Relaxed point defects in Ag2Al2TeS3 (C2)

Each is one defect in a periodic cell, named by the atoms that it adds and removes. Nearby atoms may have rearranged, and its site needn't be the most stable one. Unless it was free, the lattice is the bulk crystal's, which may come from another functional.

One S vacancy (Ag12Al12S17Te6, charge +2), relaxed in r2SCAN:
47
Lattice="-3.259 8.6919 -5.3381 -3.259 -8.6919 -5.3381 -12.0361 0 0.0539" pbc="T T T"
Ag -8.608 -0.076 -9.943
S -16.431 -1.33 -9.213
S -10.268 1.715 -9.083
Al -6.081 -2.756 -8.677
Al -11.948 0.336 -8.529
S -7.877 -1.523 -7.994
S -13.923 1.324 -7.982
S -7.883 4.413 -7.821
Al -15.07 -0.546 -7.658
Al -9.745 3.13 -7.409
Al -9.797 -2.593 -7.349
S -5.428 -4.194 -7.046
S -11.458 -1.118 -6.842
S -11.492 4.444 -6.847
Ag -13.566 -2.455 -6.222
Ag -7.268 -5.671 -6.003
Ag -13.306 2.851 -5.996
Ag -7.14 6.006 -5.937
Ag -7.568 -0.51 -5.768
Te -3.409 4.505 -5.47
Te -3.307 -6.942 -5.312
Te -3.708 -1.011 -5.314
Te -9.025 1.773 -5.331
Te -9.354 -4.058 -5.249
Te -9.301 7.535 -5.218
Ag -5.321 -3.243 -4.672
Ag -11.395 -5.872 -4.589
Ag -11.063 0.055 -4.555
Ag -11.298 5.701 -4.616
Al -3.055 -4.84 -3.911
S -13.087 -3.924 -3.947
Ag -5.245 3.225 -3.89
S -13.036 1.599 -3.784
S -7.19 4.714 -3.668
S -7.012 -1.416 -3.544
Al -2.713 0.283 -3.236
Al -8.764 3.172 -3.169
Al -8.803 -2.72 -3.087
S -10.622 -1.491 -2.563
S -10.655 4.282 -2.589
S -4.588 1.325 -2.528
Al -12.51 3.065 -2.151
Al -12.532 -2.62 -2.139
Al -6.499 0.206 -2.033
S -2.12 -1.178 -1.628
S -8.149 1.678 -1.585
Ag -9.953 0.137 -0.7

One S vacancy (Ag12Al12S17Te6, charge -2), loosely relaxed in r2SCAN:
47
Lattice="-3.259 8.6919 -5.3381 -3.259 -8.6919 -5.3381 -12.0361 0 0.0539" pbc="T T T"
Ag -8.494 0.114 -10.014
S -16.369 -1.289 -9.064
S -10.442 1.566 -9.048
Al -6.046 -2.672 -8.563
Al -12.04 0.082 -8.582
Al -5.954 3.556 -8.174
S -7.898 -1.47 -7.996
S -13.922 1.21 -7.968
Al -9.862 3.524 -7.837
Al -9.751 -2.671 -7.429
Al -15.813 0.097 -7.356
S -5.414 -4.101 -6.942
S -11.472 -1.297 -6.874
S -5.365 1.596 -6.947
S -11.718 4.587 -6.918
Ag -7.216 5.133 -6.687
Ag -13.338 -2.875 -5.953
Ag -7.288 0.104 -5.977
Ag -13.384 2.795 -6.017
Ag -7.141 -5.781 -5.94
Te -9.242 2.029 -5.54
Te -3.301 4.674 -5.365
Te -9.089 7.356 -5.436
Te -9.238 -4.02 -5.291
Te -3.479 -1.334 -5.219
Te -3.278 -6.655 -5.118
Ag -11.151 0.185 -4.726
Ag -5.387 2.903 -4.695
Ag -11.26 5.806 -4.652
Ag -11.191 -5.899 -4.588
Ag -5.245 -3.608 -3.903
S -12.855 -4.096 -3.693
S -7.094 -1.203 -3.732
S -13.113 1.637 -3.672
S -7.121 4.593 -3.716
Al -8.83 -2.549 -3.167
Al -2.792 0.23 -3.214
Al -8.776 3.145 -3.233
S -4.636 1.451 -2.651
S -10.655 -1.296 -2.633
S -10.658 4.281 -2.635
Al -12.482 -2.546 -2.099
Al -6.487 0.23 -2.105
Al -12.539 3.145 -2.04
S -2.175 -1.191 -1.58
S -8.201 1.64 -1.598
Ag -10.158 0.18 -0.545

One S vacancy (Ag12Al12S17Te6, charge +1, atomic moments summing to 0.5 μB), loosely relaxed in r2SCAN:
47
Lattice="-3.259 8.6919 -5.3381 -3.259 -8.6919 -5.3381 -12.0361 0 0.0539" pbc="T T T"
Ag -8.656 -0.196 -9.968
S -16.475 -1.327 -9.238
S -10.25 1.679 -9.032
Al -6.076 -2.769 -8.707
Al -11.946 0.311 -8.472
S -7.842 -1.532 -7.956
S -13.932 1.268 -8.004
S -7.907 4.457 -7.883
Al -14.89 -0.789 -7.699
Al -9.723 3.122 -7.385
Al -9.76 -2.585 -7.288
S -5.403 -4.187 -7.056
S -11.396 -1.111 -6.773
S -11.489 4.413 -6.803
Ag -13.579 -2.512 -6.274
Ag -13.349 2.81 -6.039
Ag -7.195 -5.626 -5.893
Ag -7.023 -0.333 -5.869
Ag -7.112 5.951 -5.881
Te -3.456 4.497 -5.503
Te -4.128 -0.555 -5.441
Te -8.878 1.702 -5.354
Te -3.383 -6.97 -5.332
Te -9.324 -4.056 -5.193
Te -9.266 7.506 -5.186
Ag -5.161 -3.027 -4.711
Ag -11.322 5.739 -4.579
Ag -11.364 -5.849 -4.534
Ag -11.021 0.137 -4.51
Al -3.091 -4.837 -3.979
S -13.137 -3.889 -4.026
Ag -5.28 3.104 -4.011
S -13.11 1.553 -3.798
S -7.164 4.693 -3.596
S -7.086 -1.365 -3.484
Al -2.869 0.297 -3.283
Al -8.739 3.12 -3.17
Al -8.805 -2.723 -3.028
S -10.667 4.168 -2.66
S -10.661 -1.515 -2.557
S -4.632 1.386 -2.388
Al -12.589 -2.619 -2.184
Al -12.54 3.019 -2.185
Al -6.53 0.2 -1.96
S -2.197 -1.191 -1.708
S -8.178 1.678 -1.522
Ag -9.993 0.14 -0.701

One S vacancy (Ag12Al12S17Te6, charge -1, atomic moments summing to 0.5 μB), loosely relaxed in r2SCAN:
47
Lattice="-3.259 8.6919 -5.3381 -3.259 -8.6919 -5.3381 -12.0361 0 0.0539" pbc="T T T"
Ag -8.52 0.04 -10.03
S -16.374 -1.262 -9.045
S -10.38 1.641 -9.049
Al -12.019 0.164 -8.568
Al -6.036 -2.667 -8.542
Al -6.03 3.482 -8.313
S -7.899 -1.478 -7.997
S -13.921 1.275 -7.968
Al -9.78 3.453 -7.686
Al -9.762 -2.664 -7.451
Al -15.828 0.172 -7.373
S -5.424 1.661 -6.95
S -5.414 -4.096 -6.898
S -11.466 -1.266 -6.895
S -11.618 4.595 -6.911
Ag -7.285 5.155 -6.712
Ag -7.18 -5.759 -5.969
Ag -13.35 -2.831 -5.978
Ag -7.262 0.028 -5.963
Ag -13.318 2.813 -5.998
Te -9.226 1.954 -5.492
Te -9.071 7.413 -5.401
Te -9.281 -4.028 -5.3
Te -3.487 -1.277 -5.251
Te -15.292 4.666 -5.303
Te -3.299 -6.728 -5.167
Ag -11.197 0.145 -4.713
Ag -5.357 2.927 -4.68
Ag -11.26 -5.877 -4.601
Ag -11.244 5.852 -4.63
Ag -5.183 -3.583 -3.871
S -7.124 4.602 -3.763
S -12.957 -4.085 -3.697
S -7.037 -1.278 -3.726
S -13.114 1.62 -3.655
Al -8.823 -2.568 -3.179
Al -2.803 0.218 -3.209
Al -8.771 3.156 -3.221
S -4.64 1.448 -2.657
S -10.654 -1.331 -2.632
S -10.659 4.286 -2.636
Al -12.485 -2.565 -2.087
Al -6.479 0.218 -2.109
Al -12.545 3.153 -2.049
S -2.231 -1.269 -1.588
S -8.2 1.627 -1.613
Ag -10.114 0.145 -0.558

One Te vacancy (Ag12Al12S18Te5, charge +2), loosely relaxed in r2SCAN:
47
Lattice="-3.259 8.6919 -5.3381 -3.259 -8.6919 -5.3381 -12.0361 0 0.0539" pbc="T T T"
Ag -8.937 -0.298 -10.018
S -10.306 1.654 -9.067
S -16.42 -1.182 -9.002
Al -6.1 -2.59 -8.55
Al -12.05 0.281 -8.539
S -7.945 -1.441 -7.992
S -13.895 -4.367 -7.887
S -13.88 1.481 -7.905
Al -5.897 3.467 -7.896
Al -9.78 -2.665 -7.443
Al -15.717 0.276 -7.398
Al -9.755 3.132 -7.421
S -5.468 -4.155 -7.01
S -11.495 -1.271 -6.973
S -5.55 1.513 -6.981
S -11.451 4.539 -6.893
Ag -7.276 -5.826 -6.019
Ag -7.2 5.782 -6.049
Ag -13.233 -2.863 -5.905
Ag -7.322 -0.152 -5.907
Ag -13.192 2.922 -5.817
Te -9.269 -4.051 -5.312
Te -3.259 -1.167 -5.338
Te -9.274 1.726 -5.314
Te -15.292 4.663 -5.287
Te -9.281 7.532 -5.313
Ag -5.364 2.931 -4.813
Ag -5.336 -2.848 -4.721
Ag -11.234 -0.144 -4.724
Ag -11.269 -5.82 -4.607
Ag -11.377 5.792 -4.578
S -7.103 4.541 -3.728
S -13.081 -4.158 -3.611
S -7.064 -1.264 -3.647
S -13.006 1.511 -3.643
Al -8.774 -2.665 -3.178
Al -2.838 0.275 -3.224
Al -8.796 3.131 -3.203
S -4.66 -4.369 -2.748
S -4.674 1.484 -2.723
Al -12.655 3.466 -2.728
S -10.611 -1.44 -2.637
Al -12.455 -2.588 -2.074
Al -6.503 0.287 -2.082
S -2.149 -1.193 -1.624
S -8.248 1.659 -1.553
Ag -9.622 -0.295 -0.613

One Te vacancy (Ag12Al12S18Te5, charge -2), loosely relaxed in r2SCAN:
47
Lattice="-3.259 8.6919 -5.3381 -3.259 -8.6919 -5.3381 -12.0361 0 0.0539" pbc="T T T"
S -10.223 1.543 -9.113
S -16.465 -1.176 -9.021
Al -11.951 0.152 -8.574
Al -5.57 2.933 -8.602
Al -6.014 -2.655 -8.468
S -7.663 4.036 -8.116
S -7.909 -1.542 -7.998
S -13.825 1.312 -7.97
Al -9.636 3.083 -7.538
Al -9.728 -2.725 -7.405
Al -15.753 0.206 -7.378
S -11.277 4.544 -6.979
S -5.434 -4.208 -6.924
S -11.424 -1.285 -6.904
S -5.309 1.642 -6.723
Ag -7.207 5.771 -6.304
Ag -13.167 3.026 -6.157
Ag -7.222 -0.006 -6.088
Ag -7.346 -5.69 -6.006
Ag -13.172 -3.051 -5.974
Ag -5.124 -7.544 -5.622
Ag -14.57 -6.99 -5.395
Te -9.277 1.719 -5.352
Te -9.276 7.415 -5.351
Te -9.536 -4.193 -5.256
Te -15.232 -1.268 -5.287
Te -15.224 4.67 -5.243
Ag -12.057 -6.589 -4.553
Ag -5.214 -3.042 -4.575
Ag -11.29 -0.062 -4.51
Ag -5.271 2.99 -4.482
Ag -11.308 5.899 -4.171
S -13.168 1.651 -3.88
S -7.047 -1.356 -3.807
S -7.155 4.577 -3.752
S -12.97 -3.971 -3.546
Al -2.727 0.203 -3.261
Al -8.802 -2.701 -3.224
Al -8.78 3.094 -3.195
S -4.628 1.313 -2.635
S -10.501 -1.392 -2.485
S -10.724 4.072 -2.517
Al -6.531 0.141 -2.168
Al -12.39 -2.504 -1.982
Al -12.68 2.793 -1.944
S -8.2 1.547 -1.675
S -2.122 -1.151 -1.533

One Te vacancy (Ag12Al12S18Te5, charge +1, atomic moments summing to 0.5 μB), loosely relaxed in r2SCAN:
47
Lattice="-3.259 8.6919 -5.3381 -3.259 -8.6919 -5.3381 -12.0361 0 0.0539" pbc="T T T"
Ag -8.926 -0.308 -10.033
S -10.329 1.622 -9.083
S -16.412 -1.187 -8.989
Al -6.1 -2.598 -8.532
Al -12.066 0.25 -8.545
S -7.953 -1.437 -7.99
S -13.866 1.476 -7.881
S -13.862 -4.411 -7.78
Al -5.872 3.641 -7.624
Al -9.749 3.132 -7.467
Al -9.787 -2.656 -7.426
Al -15.731 0.293 -7.395
S -5.562 1.507 -7.053
S -5.481 -4.173 -7.035
S -11.496 -1.261 -6.948
S -11.439 4.538 -6.939
Ag -7.136 5.665 -6.088
Ag -7.263 -5.833 -6.031
Ag -7.299 -0.094 -5.917
Ag -13.226 -2.868 -5.836
Ag -13.149 2.943 -5.757
Te -9.271 -4.058 -5.314
Te -15.294 -1.148 -5.289
Te -9.271 1.77 -5.314
Te -15.29 4.664 -5.29
Te -9.272 7.451 -5.312
Ag -5.404 2.953 -4.869
Ag -5.338 -2.855 -4.789
Ag -11.264 -0.075 -4.716
Ag -11.279 -5.83 -4.591
Ag -11.424 5.679 -4.542
S -7.063 -1.255 -3.67
S -7.118 4.538 -3.682
S -13.067 -4.176 -3.588
S -12.998 1.505 -3.563
Al -8.769 -2.655 -3.195
Al -2.829 0.291 -3.231
Al -8.806 3.131 -3.156
Al -12.682 3.642 -3.006
S -4.694 -4.416 -2.853
S -4.69 1.481 -2.741
S -10.606 -1.432 -2.642
Al -12.456 -2.594 -2.094
Al -6.488 0.255 -2.074
S -2.156 -1.195 -1.64
S -8.228 1.625 -1.537
Ag -9.637 -0.304 -0.596

One Te vacancy (Ag12Al12S18Te5, charge -1, atomic moments summing to 0.5 μB), loosely relaxed in r2SCAN:
47
Lattice="-3.259 8.6919 -5.3381 -3.259 -8.6919 -5.3381 -12.0361 0 0.0539" pbc="T T T"
S -16.491 -1.164 -9.082
S -10.166 1.507 -9.086
Al -5.877 2.937 -8.667
Al -11.955 0.156 -8.572
Al -6.014 -2.685 -8.501
S -7.783 4.128 -8.083
S -7.9 -1.553 -8.035
S -13.85 1.314 -8.009
Al -9.708 3.076 -7.495
Al -9.723 -2.724 -7.438
Al -15.765 0.187 -7.418
S -5.39 -4.207 -6.904
S -11.416 -1.297 -6.907
S -5.376 1.619 -6.872
S -11.36 4.512 -6.925
Ag -7.169 5.782 -6.199
Ag -7.238 -0.048 -6.096
Ag -13.209 2.902 -6.086
Ag -7.162 -5.862 -5.992
Ag -13.217 -2.968 -6.026
Ag -4.739 -7.52 -5.436
Ag -14.103 -7.041 -5.443
Te -9.33 -4.189 -5.301
Te -15.274 -1.221 -5.277
Te -9.283 1.693 -5.33
Te -15.266 4.601 -5.256
Te -9.286 7.407 -5.328
Ag -11.505 -5.907 -4.648
Ag -5.299 -2.95 -4.592
Ag -5.312 2.905 -4.572
Ag -11.33 -0.06 -4.534
Ag -11.374 5.878 -4.287
S -13.177 1.626 -3.76
S -7.128 -1.308 -3.744
S -7.162 4.524 -3.729
S -13.106 -4.094 -3.634
Al -8.823 -2.725 -3.184
Al -2.786 0.2 -3.2
Al -8.825 3.086 -3.182
S -10.604 -1.495 -2.557
S -4.714 1.316 -2.632
S -10.739 4.127 -2.545
Al -6.614 0.155 -2.083
Al -12.471 -2.614 -2.021
Al -12.591 2.838 -1.902
S -8.394 1.525 -1.585
S -2.094 -1.139 -1.488

One Te vacancy (Ag12Al12S18Te5, charge -3, atomic moments summing to 0.4 μB), loosely relaxed in r2SCAN:
47
Lattice="-3.259 8.6919 -5.3381 -3.259 -8.6919 -5.3381 -12.0361 0 0.0539" pbc="T T T"
S -16.497 -1.138 -9.022
S -10.283 1.572 -9.049
Al -5.74 2.827 -8.617
Al -5.982 -2.678 -8.461
Al -11.972 0.173 -8.52
S -7.884 -1.574 -7.962
S -13.853 1.323 -7.959
S -7.729 4.105 -8.044
Al -9.678 3.112 -7.497
Al -9.72 -2.732 -7.394
Al -15.786 0.236 -7.374
S -5.336 -4.256 -6.984
S -11.431 -1.313 -6.888
S -11.313 4.573 -6.94
S -5.319 1.656 -6.664
Ag -7.215 5.827 -6.264
Ag -13.181 3.018 -6.159
Ag -7.206 -0.009 -6.073
Ag -7.286 -5.657 -6.033
Ag -13.194 -3.099 -5.936
Ag -5.159 -7.504 -5.593
Ag -14.597 -7.083 -5.378
Te -9.504 -4.212 -5.255
Te -15.248 -1.271 -5.297
Te -9.272 1.721 -5.341
Te -15.22 4.688 -5.258
Te -9.264 7.487 -5.348
Ag -12.088 -6.613 -4.568
Ag -5.216 -3.104 -4.644
Ag -11.296 -0.058 -4.525
Ag -5.234 3.012 -4.448
Ag -11.297 6.012 -4.183
S -13.158 1.638 -3.921
S -7.035 -1.365 -3.798
S -7.123 4.597 -3.763
S -13.036 -4.079 -3.542
Al -2.701 0.205 -3.266
Al -8.796 -2.707 -3.227
Al -8.766 3.128 -3.21
S -4.593 1.316 -2.638
S -10.683 4.167 -2.613
S -10.529 -1.436 -2.533
Al -6.506 0.172 -2.195
Al -12.421 -2.559 -2.04
Al -12.51 2.691 -1.959
S -8.144 1.588 -1.705
S -2.098 -1.163 -1.556

One Ag vacancy (Ag11Al12S18Te6, charge -1), relaxed in r2SCAN:
47
Lattice="-3.259 8.6919 -5.3381 -3.259 -8.6919 -5.3381 -12.0361 0 0.0539" pbc="T T T"
Ag -8.557 -0.029 -9.925
S -16.394 -1.245 -9.037
S -10.357 1.67 -9.027
Al -6.091 -2.617 -8.55
Al -6.017 3.161 -8.558
Al -12.037 0.251 -8.5
S -13.931 1.392 -7.973
S -7.895 -1.442 -7.927
Al -9.727 -2.628 -7.424
Al -15.841 0.276 -7.429
Al -9.712 3.107 -7.37
S -5.445 -4.125 -6.961
S -5.496 1.653 -6.992
S -11.446 -1.231 -6.886
S -11.446 4.503 -6.871
Ag -7.233 -5.797 -6.022
Ag -13.269 -2.88 -6.048
Ag -13.272 2.875 -5.986
Ag -7.222 5.759 -6.011
Te -3.284 -6.933 -5.352
Te -3.287 -1.147 -5.366
Te -8.983 1.632 -5.365
Te -9.27 -4.053 -5.286
Te -3.286 4.633 -5.342
Te -9.253 7.542 -5.291
Ag -5.365 2.844 -4.7
Ag -11.327 -5.789 -4.601
Ag -5.377 -2.832 -4.623
Ag -11.16 0.122 -4.619
Ag -11.324 5.808 -4.611
S -13.126 -4.098 -3.725
S -7.154 -1.22 -3.71
S -13.098 1.635 -3.697
S -7.095 4.561 -3.68
Al -2.783 0.242 -3.236
Al -8.783 3.096 -3.24
Al -8.755 -2.665 -3.14
S -4.642 -4.365 -2.69
S -4.654 1.4 -2.667
S -10.651 4.267 -2.664
S -10.651 -1.504 -2.634
Al -12.528 -2.644 -2.084
Al -6.53 0.22 -2.106
Al -12.539 3.149 -2.093
S -2.184 -1.23 -1.609
S -8.198 1.66 -1.562
Ag -10.008 0.006 -0.658

One Al vacancy (Ag12Al11S18Te6, charge -3), loosely relaxed in r2SCAN:
47
Lattice="-3.259 8.6919 -5.3381 -3.259 -8.6919 -5.3381 -12.0361 0 0.0539" pbc="T T T"
Ag -8.377 0.166 -10.078
S -16.371 -1.247 -9.04
S -10.386 1.648 -8.974
Al -6.033 -2.645 -8.605
Al -12.058 0.234 -8.503
S -7.903 -1.467 -8.04
S -13.948 1.324 -7.956
S -7.988 4.241 -8.034
Al -9.73 -2.662 -7.466
Al -9.8 3.251 -7.423
Al -15.881 0.216 -7.328
S -5.424 -4.143 -7.026
S -5.463 1.598 -6.995
S -11.439 -1.274 -6.917
S -11.596 4.553 -6.883
Ag -7.296 5.687 -6.17
Ag -7.101 -5.843 -5.952
Ag -7.111 0.012 -6.013
Ag -13.419 2.869 -6.002
Ag -13.128 -3 -5.923
Te -3.354 4.685 -5.376
Te -9.188 -4.036 -5.314
Te -15.266 -1.249 -5.278
Te -9.282 1.747 -5.32
Te -9.236 7.532 -5.312
Te -3.227 -6.637 -5.168
Ag -5.311 2.726 -4.776
Ag -5.308 -3.012 -4.621
Ag -11.315 0.012 -4.597
Ag -11.321 5.815 -4.611
Ag -11.348 -5.705 -4.506
S -13.061 -4.083 -3.683
S -7.101 -1.207 -3.687
S -13.148 1.643 -3.716
S -7.069 4.533 -3.725
Al -8.792 -2.612 -3.16
Al -2.772 0.196 -3.224
Al -8.776 3.138 -3.187
S -10.65 4.29 -2.663
S -10.606 -1.406 -2.579
S -4.616 1.406 -2.637
Al -12.496 -2.632 -2.19
Al -6.506 0.274 -2.082
Al -12.49 3.053 -2.024
S -2.166 -1.236 -1.592
S -8.172 1.693 -1.537
Ag -10.261 0.192 -0.623

One Al vacancy (Ag12Al11S18Te6, charge -2, atomic moments summing to 0.7 μB), relaxed in r2SCAN:
47
Lattice="-3.259 8.6919 -5.3381 -3.259 -8.6919 -5.3381 -12.0361 0 0.0539" pbc="T T T"
Ag -8.485 0.087 -10.058
S -16.371 -1.246 -9.036
S -10.394 1.64 -9.01
Al -6.047 -2.647 -8.611
Al -12.06 0.215 -8.52
S -7.902 -1.467 -8.025
S -13.929 1.331 -7.945
Al -9.741 -2.665 -7.477
Al -9.789 3.232 -7.461
Al -15.865 0.234 -7.334
S -5.448 -4.107 -6.982
S -5.467 1.611 -7.049
S -11.434 -1.265 -6.918
S -11.568 4.554 -6.898
Ag -7.267 5.631 -6.241
Ag -7.149 -5.833 -5.967
Ag -7.101 0.047 -6.002
Ag -13.371 2.86 -5.965
Ag -13.137 -2.945 -5.9
Te -3.347 4.655 -5.378
Te -9.196 -4.013 -5.317
Te -15.263 -1.219 -5.265
Te -9.29 1.764 -5.33
Te -9.219 7.493 -5.333
Te -3.276 -6.732 -5.121
Ag -5.313 2.697 -4.801
Ag -5.335 -2.929 -4.608
Ag -11.315 0.016 -4.603
Ag -11.328 5.801 -4.613
Ag -11.282 -5.712 -4.501
S -13.055 -4.119 -3.713
S -7.124 -1.184 -3.692
S -7.076 4.534 -3.741
S -13.123 1.657 -3.633
Al -8.805 -2.599 -3.158
Al -2.776 0.219 -3.204
Al -8.783 3.148 -3.191
S -4.699 -4.503 -2.801
S -10.631 -1.396 -2.559
S -4.631 1.419 -2.644
S -10.649 4.309 -2.624
Al -12.502 -2.666 -2.194
Al -6.51 0.272 -2.074
Al -12.513 3.141 -1.996
S -2.159 -1.242 -1.588
S -8.181 1.701 -1.529
Ag -10.122 0.168 -0.569

One interstitial S atom (Ag12Al12S19Te6, charge -2), loosely relaxed in r2SCAN:
49
Lattice="-3.259 8.6919 -5.3381 -3.259 -8.6919 -5.3381 -12.0361 0 0.0539" pbc="T T T"
Ag -8.543 -0.137 -10.029
S -10.361 1.53 -9.283
S -16.422 -1.218 -8.839
Al -12.112 0.194 -8.715
Al -6.014 -2.677 -8.489
Al -6.043 3.035 -8.389
S -7.932 -1.56 -8.034
S -13.94 1.375 -7.999
S -7.937 4.208 -8
Al -9.834 3.016 -7.659
Al -9.841 -2.708 -7.598
Al -15.776 0.208 -7.286
S -11.496 4.39 -7.258
S -11.474 -1.264 -7.194
S -5.434 -4.057 -6.771
S -5.502 1.537 -6.78
Ag -7.209 -5.834 -6.215
Ag -7.313 6.009 -6.195
Ag -7.372 -0.064 -6.066
Ag -13.28 3.027 -6.062
Ag -13.054 -3.12 -5.849
Te -9.21 -4.142 -5.505
Te -9.538 7.48 -5.453
Te -9.419 1.717 -5.434
Te -3.285 -6.936 -5.273
Te -15.1 -1.216 -5.228
Te -3.368 4.562 -5.232
Ag -11.608 5.594 -4.831
Ag -11.342 -5.687 -4.61
Ag -5.262 -2.721 -4.493
Ag -5.35 2.845 -4.518
S -11.294 -1.91 -4.085
S -7.144 4.596 -3.983
S -7.283 -1.277 -3.823
Ag -11.283 0.474 -3.8
S -13.276 1.883 -3.584
S -13.139 -4.315 -3.426
Al -8.843 3.238 -3.414
Al -9.172 -2.536 -3.279
Al -2.691 0.2 -3.168
S -4.648 1.235 -2.695
S -10.681 4.372 -2.675
Al -6.614 0.192 -2.252
Al -12.171 -2.542 -2.077
Al -12.532 3.263 -1.954
S -8.045 1.884 -1.781
S -2.035 -1.288 -1.61
S -10.056 -1.835 -1.288
Ag -9.955 0.561 -1.037

One interstitial S atom (Ag12Al12S19Te6, charge -1, atomic moments summing to 0.7 μB), loosely relaxed in r2SCAN:
49
Lattice="-3.259 8.6919 -5.3381 -3.259 -8.6919 -5.3381 -12.0361 0 0.0539" pbc="T T T"
Ag -8.595 -0.137 -10.016
S -10.371 1.549 -9.218
S -16.472 -1.221 -8.924
Al -12.096 0.182 -8.671
Al -6.044 -2.699 -8.522
Al -6.057 3.019 -8.456
S -7.923 -1.552 -8.029
S -13.944 1.341 -8.006
S -7.924 4.214 -8.013
Al -9.799 3.018 -7.59
Al -9.798 -2.709 -7.537
Al -15.785 0.18 -7.331
S -11.402 -1.224 -7.089
S -11.462 4.395 -7.124
S -5.457 -4.07 -6.813
S -5.485 1.536 -6.838
Ag -7.201 -5.863 -6.181
Ag -7.295 5.939 -6.176
Ag -13.313 2.972 -6.1
Ag -7.291 -0.114 -6.044
Ag -12.949 -2.921 -5.881
Te -9.206 -4.159 -5.441
Te -9.29 1.724 -5.388
Te -9.475 7.463 -5.412
Te -3.336 -6.968 -5.317
Te -15.143 -1.23 -5.251
Te -3.389 4.54 -5.271
Ag -11.667 5.767 -4.791
Ag -11.34 -5.733 -4.593
Ag -5.279 -2.775 -4.53
Ag -5.384 2.814 -4.547
Ag -11.349 0.553 -4.09
S -11.255 -1.845 -3.946
S -7.122 4.611 -3.91
S -7.238 -1.286 -3.776
S -13.314 1.896 -3.613
S -13.168 -4.302 -3.537
Al -8.828 3.261 -3.346
Al -9.037 -2.629 -3.248
Al -2.72 0.207 -3.191
S -4.659 1.257 -2.69
S -10.678 4.395 -2.659
Al -6.596 0.196 -2.2
Al -12.325 -2.633 -2.08
Al -12.534 3.265 -1.981
S -8.042 1.878 -1.727
S -2.082 -1.28 -1.618
S -10.115 -1.817 -1.398
Ag -10 0.581 -1.109

One interstitial Te atom (Ag12Al12S18Te7, charge -2), relaxed in r2SCAN:
49
Lattice="-3.259 8.6919 -5.3381 -3.259 -8.6919 -5.3381 -12.0361 0 0.0539" pbc="T T T"
Ag -8.712 0.461 -9.761
S -8.583 -1.93 -9.363
S -16.487 -1.325 -9.118
S -10.502 1.844 -8.808
Al -6.385 -2.533 -8.684
Al -11.965 0.181 -8.371
S -13.993 -4.424 -7.882
S -13.926 1.189 -7.925
S -7.921 4.341 -7.947
Al -15.888 0.131 -7.515
Al -9.517 -2.548 -7.36
S -5.533 -4.353 -7.29
S -5.118 1.96 -7.163
Al -9.765 3.229 -7.19
S -11.363 -1.287 -6.791
S -11.467 4.578 -6.637
Te -7.185 -1.595 -6.4
Ag -13.399 -2.634 -6.105
Ag -13.272 2.845 -6.133
Ag -7.026 1.052 -6.045
Ag -7.247 -5.709 -5.945
Ag -6.967 5.573 -5.833
Te -3.329 -6.956 -5.428
Te -3.57 -1.209 -5.378
Te -15.299 4.531 -5.434
Te -9 7.476 -5.163
Te -9.37 -4.128 -5.095
Te -9.358 1.774 -5.062
Ag -5.468 -3.353 -4.843
Ag -11.299 -0.172 -4.535
Ag -5.416 3.03 -4.545
Ag -11.19 5.963 -4.456
Ag -11.37 -5.761 -4.259
S -13.202 -4.012 -3.899
S -13.106 1.53 -3.871
Al -2.811 -5.432 -3.392
Al -2.861 0.245 -3.349
S -7.19 4.402 -3.337
S -7.153 -1.234 -3.246
Al -8.781 -2.695 -2.985
Al -8.854 3.071 -2.86
S -10.702 -1.572 -2.553
S -4.69 1.413 -2.603
Al -12.596 3.028 -2.254
Al -12.635 -2.67 -2.152
S -2.211 -1.19 -1.8
Al -6.519 0.272 -1.802
S -8.264 1.617 -1.237
Ag -10.064 -0.069 -0.64

One interstitial Te atom (Ag12Al12S18Te7, charge -1, atomic moments summing to 0.7 μB), loosely relaxed in r2SCAN:
49
Lattice="-3.259 8.6919 -5.3381 -3.259 -8.6919 -5.3381 -12.0361 0 0.0539" pbc="T T T"
Ag -8.663 0.42 -9.736
S -8.465 -1.941 -9.167
S -16.446 -1.315 -9.076
S -10.491 1.821 -8.898
Al -6.234 -2.618 -8.599
Al -11.992 0.193 -8.441
S -13.919 1.242 -7.97
S -14.016 -4.422 -7.885
S -7.909 4.32 -7.938
Al -15.853 0.169 -7.494
Al -9.668 -2.62 -7.35
Al -9.774 3.202 -7.259
S -5.497 -4.291 -7.103
S -5.054 2.006 -7.113
S -11.43 -1.268 -6.83
S -11.49 4.545 -6.712
Te -7.277 -1.391 -6.501
Ag -13.395 -2.698 -6.073
Ag -13.244 2.779 -6.09
Ag -7.263 -5.752 -5.994
Ag -6.98 1.226 -5.946
Ag -6.979 5.641 -5.847
Te -3.511 -1.183 -5.367
Te -15.218 4.526 -5.379
Te -15.317 -6.975 -5.333
Te -9.379 -4.152 -5.181
Te -9.075 7.471 -5.216
Te -9.427 1.75 -5.124
Ag -5.532 -3.069 -4.674
Ag -11.373 -0.188 -4.554
Ag -5.352 3.101 -4.456
Ag -11.232 5.894 -4.506
Ag -11.404 -5.808 -4.403
S -13.167 -4.016 -3.862
S -13.138 1.535 -3.787
Al -2.783 -5.437 -3.362
S -7.162 -1.3 -3.391
S -7.264 4.424 -3.445
Al -2.848 0.2 -3.28
Al -8.826 -2.738 -3.047
Al -8.91 3.054 -2.947
S -10.695 -1.569 -2.571
S -4.692 1.381 -2.621
Al -12.604 3.032 -2.173
Al -12.598 -2.693 -2.105
Al -6.523 0.226 -1.903
S -2.191 -1.229 -1.701
S -8.263 1.572 -1.357
Ag -10.038 -0.108 -0.624
